Relaxed surfaces of NaTaN2 (Fd-3m)

Miller indices refer to the conventional cell with roughly a = 9.1 Å. A slab's termination, or an adsorbate's site, needn't be the most stable one. Unless it was free, the lattice is the bulk crystal's, which may come from another functional.

A (100) slab (24 N, 12 Na and 12 Ta atoms), relaxed in r2SCAN+rVV10 with the first 16 atoms held:
48
Lattice="6.3512 0 0 0 6.3512 0 0 0 26.4098" pbc="T T F"
N 3.375 3.176 11.941
N 6.152 3.176 11.941
Na 1.588 1.588 12.082
Ta 4.763 1.588 12.082
Na 1.588 4.763 12.082
Ta 4.763 4.763 12.082
N 3.375 0 12.223
N 6.152 0 12.223
N 4.763 1.388 14.186
N 4.763 4.963 14.186
Ta 0 0 14.328
Ta 3.176 0 14.328
Na 0 3.176 14.328
Na 3.176 3.176 14.328
N 1.588 1.388 14.469
N 1.588 4.963 14.469
Na 4.763 1.529 7.305
Na 4.763 4.822 7.305
N 0.27 0 7.508
N 2.906 0 7.508
Ta 1.588 1.492 7.776
N 0.195 3.176 7.756
N 2.981 3.176 7.756
Ta 1.588 4.859 7.776
N 1.588 1.753 9.704
N 1.588 4.598 9.704
Ta 3.246 3.176 9.768
Ta 6.281 3.176 9.768
Na 3.228 0 9.857
Na 6.299 0 9.857
N 4.763 1.791 9.954
N 4.763 4.56 9.954
N 0.203 0 16.455
N 2.972 0 16.455
Ta 1.588 1.517 16.642
Na 4.763 1.536 16.553
Ta 1.588 4.834 16.642
Na 4.763 4.815 16.553
N 0.165 3.176 16.705
N 3.011 3.176 16.705
Ta 3.271 3.176 18.634
Ta 6.256 3.176 18.634
N 1.588 1.782 18.654
N 1.588 4.569 18.654
N 4.763 1.858 18.902
N 4.763 4.493 18.902
Na 3.234 0 19.105
Na 6.293 0 19.105
